Relaxed point defects in GeCo5Rh6 (P-3m1)

Each is one defect in a periodic cell, named by the atoms that it adds and removes. Nearby atoms may have rearranged, and its site needn't be the most stable one. Unless it was free, the lattice is the bulk crystal's, which may come from another functional.

One interstitial H atom (Co15Ge3HRh18, net moment 37.7 μB), relaxed in r2SCAN with the lattice free:
37
Lattice="5.3014 0 -12.6827 -2.6507 -4.5912 -12.6827 0 0 -19.0241" pbc="T T T"
Ge 2.609 -4.575 -38.041
Rh 1.268 -3.807 -35.984
Rh 2.61 -3.034 -33.766
Ge 2.601 -4.59 -31.7
Co -0.035 -4.467 -31.717
Co 3.93 -2.286 -31.707
Rh -1.348 -3.812 -29.642
Rh 1.27 -3.809 -29.638
Co 2.609 -1.524 -29.62
Co -0.031 -3.062 -27.439
Rh 2.612 -3.033 -27.419
Rh 3.915 -0.767 -27.419
Co -0.042 -4.59 -25.366
Ge 2.618 -4.589 -25.358
Co -1.268 -2.354 -25.376
Co 1.294 -2.285 -25.36
Co 3.926 -2.283 -25.36
Rh -1.351 -3.813 -23.296
Rh 1.262 -3.809 -23.314
Rh -0.044 -1.544 -23.301
Co 2.609 -1.524 -23.297
Co -0.053 -3.06 -21.098
Rh 2.605 -3.053 -21.093
Rh 1.287 -0.756 -21.093
Rh 3.936 -0.763 -21.093
H 2.609 -1.524 -19.978
Co 1.179 -2.343 -19.034
Rh -1.347 -3.806 -16.972
Rh -0.044 -1.541 -16.955
Co 2.609 -1.524 -16.928
Co -0.04 -3.042 -14.756
Rh 1.301 -0.77 -14.741
Rh 3.916 -0.768 -14.741
Co 1.289 -2.287 -12.683
Rh -0.04 -1.549 -10.631
Rh 1.301 -0.771 -8.395
Co 2.608 -0.005 -6.336
